Relaxed structures from a DFT study of interstitial F in amorphous Ga-Zn oxide (Ga:Zn = 2:1)

They can include metastable forms and reference structures, such as a clean host or a free molecule. Learned potentials proposed many of the starting structures, and made any amorphous part.

A periodic cell (FGa48O96Zn24, charge -1), relaxed in r2SCAN:
169
Lattice="12.9388 0 0 0 12.9388 0 0 0 12.9388" pbc="T T T"
Zn 10.269 3.363 0.036
Zn 0.543 2.96 0.088
O 1.315 8.802 0.12
O 7.485 1.19 0.179
O 3.862 5.418 0.156
Ga 5.492 4.53 0.261
O 8.98 4.757 0.402
O 4.321 8.347 0.38
Zn 3.762 12.685 0.519
Ga 9.2 0.816 0.725
O 6.983 9.335 0.891
Ga 5.217 9.842 0.999
O 11.767 10.074 1.041
O 6.173 5.979 1.174
Ga 10.08 6.062 1.205
Ga 1.003 7.377 1.23
O 5.334 3.042 1.288
Ga 4.407 6.83 1.408
O 1.901 12.411 1.365
Ga 6.269 1.494 1.513
O 10.419 2.028 1.457
Ga 10.598 11.509 1.607
O 9.704 7.775 1.695
O 4.96 0.287 1.854
O 0.483 2.456 1.924
O 2.557 7.06 2.152
O 12.134 12.498 2.205
Ga 11.929 1.406 2.288
O 12.479 7.448 2.291
Ga 11.183 8.792 2.312
Zn 8.203 8.874 2.283
O 9.129 12.676 2.267
O 10.795 4.967 2.445
O 9.749 10.184 2.65
O 2.906 4.086 2.779
O 4.889 10.017 2.76
Ga 0.891 11.852 2.815
Zn 6.598 5.509 3.026
O 7.195 1.506 3.175
Zn 4.485 3.198 3.157
Ga 1.204 3.51 3.229
O 1.265 10.056 3.25
O 4.761 6.479 3.272
Ga 2.618 5.798 3.502
Zn 3.179 9.881 3.62
Ga 7.91 12.755 3.616
O 0.821 5.224 3.682
O 8.259 6.148 3.729
Zn 4.737 12.781 3.734
Ga 9.652 4.946 3.861
O 11.824 1.695 4.119
O 5.977 4.037 4.07
Zn 12.366 6.467 4.066
O 7.477 9.03 4.066
O 6.466 11.825 4.133
O 11.504 9.137 4.19
Zn 9.999 1.803 4.439
Ga 5.954 10.042 4.408
O 3.422 11.637 4.487
O 0.9 12.643 4.496
O 4.741 1.684 4.573
O 9.045 3.377 4.609
Zn 9.789 9.991 4.563
Ga 6.546 2.446 4.689
Ga 0.325 9.296 4.71
O 1.423 2.725 4.882
O 8.985 0.313 5.043
Ga 4.675 7.066 5.016
O 4.333 8.878 5.037
O 10.839 5.784 5.059
Zn 7.769 7.443 5.099
Ga 0.327 1.251 5.257
O 3.104 6.098 5.302
O 0.695 7.577 5.258
Ga 2.184 11.75 5.832
O 6.154 6.773 6.043
O 0.861 10.414 6.075
Zn 3.737 1.635 6.212
O 9.131 10.666 6.152
F 6.072 10.188 6.315
O 7.114 2.262 6.42
Ga 9.899 6.211 6.518
Ga 1.814 6.688 6.514
O 9.2 7.915 6.484
Zn 8.797 3.297 6.578
Ga 1.191 3.551 6.576
O 2.084 0.541 6.665
Ga 9.081 12.429 6.66
O 12.755 2.239 6.834
O 8.37 5.164 6.769
O 0.59 5.257 7.003
Zn 4.294 9.319 7.024
O 2.923 3.183 7.105
O 3.324 10.996 7.254
Ga 6.741 5.738 7.457
O 2.458 8.116 7.549
Ga 9.207 9.439 7.524
O 10.679 12.75 7.453
O 4.888 0.811 7.676
Zn 1.038 9.379 7.676
O 7.642 12.632 7.819
Ga 6.661 1.289 7.905
O 9.85 2.463 7.89
Ga 11.449 1.47 8.02
O 10.68 5.656 8.086
O 5.68 4.455 8.229
O 2.963 5.709 8.23
O 12.782 7.758 8.344
Ga 3.829 4.141 8.383
Ga 12.481 5.976 8.415
O 10.723 9.994 8.425
Ga 4.138 12.202 8.354
O 12.82 0.146 8.534
Ga 1.556 0.756 8.453
O 4.894 8.138 8.485
O 7.839 9.755 8.69
Ga 11.688 11.628 8.717
O 7.574 6.679 8.85
Ga 3.371 7.298 9.043
O 0.204 10.355 9.127
Zn 6.618 8.319 9.249
Ga 7.274 11.416 9.198
Ga 9.305 6.193 9.302
Ga 11.8 8.851 9.444
O 1.53 2.281 9.491
O 5.416 11.458 9.486
O 2.705 12.639 9.454
O 7.165 2.016 9.56
O 11.52 2.131 9.835
Zn 9.624 2.95 9.763
O 10.278 7.632 9.866
O 4.123 3.224 10.027
Zn 6.086 3.566 9.985
O 12.82 5.266 10.071
Zn 1.755 11.038 10.142
Zn 0.049 3.309 10.273
O 10.957 12.184 10.347
O 9.088 4.717 10.385
O 3.19 9.77 10.531
O 2.876 6.889 10.798
O 7.916 12.086 10.75
Ga 2.786 2.269 10.868
O 6.209 9.173 10.981
Ga 4.848 10.428 10.951
Zn 7.784 1.015 11.134
Ga 11.246 0.819 11.253
O 11.864 8.986 11.297
Zn 9.58 11.294 11.376
O 9.647 1.825 11.648
O 6.485 4.435 11.654
Ga 10.189 8.05 11.682
O 1.873 3.68 11.757
Ga 12.352 5.63 11.841
O 8.305 7.146 11.812
O 0.756 11.377 11.806
Ga 8.078 5.326 11.864
Ga 2.479 5.448 11.908
Zn 2.897 8.505 11.973
O 9.194 9.557 12.016
O 2.737 0.902 12.128
O 11.968 3.875 12.218
Ga 7.516 8.793 12.184
O 12.732 1.169 12.351
Ga 12.886 9.898 12.529
O 11.017 6.623 12.568
O 4.718 11.126 12.676
Ga 1.155 12.926 12.679
O 0.937 6.031 12.819
O 10.246 12.399 12.91

A periodic cell (FGa48O96Zn24, charge -1), relaxed in HSE06:
169
Lattice="12.9388 0 0 0 12.9388 0 0 0 12.9388" pbc="T T T"
Zn 10.257 3.348 0.031
O 10.215 12.375 0.011
Zn 0.53 2.958 0.082
O 3.863 5.405 0.141
O 1.307 8.776 0.112
O 7.512 1.186 0.201
Ga 5.496 4.529 0.253
O 8.986 4.763 0.381
O 4.325 8.337 0.39
Zn 3.768 12.687 0.518
Ga 9.201 0.787 0.777
O 6.99 9.333 0.881
Ga 5.225 9.83 0.998
O 11.774 10.064 1.047
O 6.155 5.967 1.185
Ga 10.078 6.062 1.197
Ga 1.002 7.356 1.225
O 5.35 3.04 1.275
O 10.428 2.012 1.445
Ga 4.4 6.813 1.405
O 1.903 12.428 1.366
Ga 6.282 1.497 1.518
Ga 10.616 11.499 1.627
O 9.714 7.77 1.704
O 4.962 0.308 1.849
O 0.476 2.466 1.925
O 2.555 7.03 2.136
O 12.151 12.495 2.201
Ga 11.937 1.4 2.284
O 12.489 7.441 2.292
Ga 11.193 8.781 2.311
Zn 8.216 8.888 2.276
O 9.156 12.683 2.331
O 10.772 4.962 2.434
O 9.766 10.18 2.662
O 2.905 4.075 2.79
O 4.896 10.019 2.754
Ga 0.91 11.861 2.822
Zn 6.593 5.499 3.034
Zn 4.486 3.18 3.138
O 7.187 1.503 3.192
Ga 1.203 3.513 3.228
O 1.275 10.066 3.25
O 4.742 6.471 3.275
Ga 2.63 5.788 3.502
Zn 3.192 9.892 3.623
Ga 7.903 12.76 3.645
O 0.833 5.224 3.683
O 8.252 6.134 3.74
Zn 4.74 12.78 3.728
Ga 9.657 4.952 3.865
O 7.464 9.016 4.05
O 11.814 1.675 4.109
O 5.969 4.019 4.062
Zn 12.386 6.472 4.082
O 6.463 11.817 4.122
O 11.531 9.136 4.183
Zn 9.988 1.792 4.424
Ga 5.961 10.034 4.395
O 3.397 11.655 4.466
O 0.888 12.647 4.502
O 4.731 1.676 4.581
O 9.079 3.385 4.623
Zn 9.841 9.998 4.577
Ga 6.518 2.437 4.705
Ga 0.347 9.297 4.702
O 1.402 2.731 4.88
Ga 4.672 7.065 5.013
O 4.339 8.874 5.033
O 8.962 0.328 5.074
O 10.835 5.807 5.053
Zn 7.765 7.444 5.097
Ga 0.315 1.257 5.247
O 3.102 6.108 5.3
O 0.703 7.585 5.273
Ga 2.186 11.756 5.831
O 6.148 6.766 6.038
O 0.874 10.412 6.068
Zn 3.732 1.634 6.228
O 9.156 10.675 6.154
F 6.081 10.184 6.296
O 7.098 2.269 6.43
Ga 9.896 6.223 6.511
Ga 1.823 6.683 6.522
O 9.199 7.925 6.484
Zn 8.785 3.305 6.579
Ga 1.184 3.549 6.574
O 2.085 0.538 6.67
Ga 9.072 12.431 6.676
O 12.752 2.236 6.824
O 8.372 5.177 6.777
O 0.594 5.256 7.013
Zn 4.289 9.322 7.019
O 2.917 3.197 7.098
O 3.347 11.011 7.234
Ga 6.74 5.744 7.456
Ga 9.204 9.448 7.525
O 10.653 12.756 7.489
O 2.443 8.114 7.562
O 4.883 0.81 7.686
Zn 1.006 9.365 7.664
O 7.629 12.634 7.823
Ga 6.652 1.29 7.914
O 9.859 2.482 7.891
Ga 11.445 1.476 8.011
O 10.676 5.682 8.078
O 5.675 4.471 8.231
O 2.967 5.716 8.22
O 12.764 7.764 8.349
Ga 3.829 4.149 8.373
Ga 12.474 5.984 8.411
O 10.713 10.001 8.438
Ga 4.136 12.202 8.358
O 12.81 0.142 8.509
Ga 1.548 0.738 8.452
O 4.881 8.143 8.485
O 7.83 9.769 8.676
Ga 11.678 11.634 8.737
O 7.572 6.692 8.841
Ga 3.366 7.297 9.04
O 0.194 10.356 9.126
Zn 6.609 8.33 9.241
Ga 7.266 11.422 9.202
Ga 9.3 6.208 9.292
Ga 11.791 8.859 9.45
O 2.692 12.618 9.444
O 1.54 2.262 9.482
O 5.412 11.463 9.496
O 7.131 2.004 9.572
O 11.549 2.143 9.817
Zn 9.656 2.971 9.763
O 10.275 7.635 9.868
O 4.109 3.234 10.019
Zn 6.072 3.567 9.985
O 12.806 5.272 10.065
Zn 1.75 11.021 10.152
Zn 0.078 3.323 10.257
O 9.084 4.733 10.367
O 10.976 12.192 10.375
O 3.197 9.772 10.55
O 7.922 12.089 10.743
O 2.878 6.878 10.793
Ga 2.785 2.268 10.861
O 6.212 9.18 10.981
Ga 4.852 10.432 10.959
Zn 7.802 1.017 11.139
Ga 11.262 0.849 11.226
O 11.862 8.987 11.299
Zn 9.576 11.307 11.395
O 9.66 1.833 11.608
O 1.862 3.677 11.74
O 6.488 4.445 11.65
Ga 10.189 8.049 11.678
Ga 8.082 5.33 11.849
Ga 12.344 5.623 11.838
O 8.303 7.147 11.813
O 0.767 11.363 11.826
Ga 2.477 5.442 11.904
Zn 2.903 8.493 11.977
O 9.195 9.552 12.002
O 2.737 0.899 12.115
O 11.96 3.874 12.215
Ga 7.521 8.794 12.177
O 12.737 1.161 12.343
Ga 12.887 9.885 12.535
O 11.018 6.625 12.563
O 4.725 11.118 12.685
Ga 1.16 12.921 12.676
O 0.932 6.019 12.808
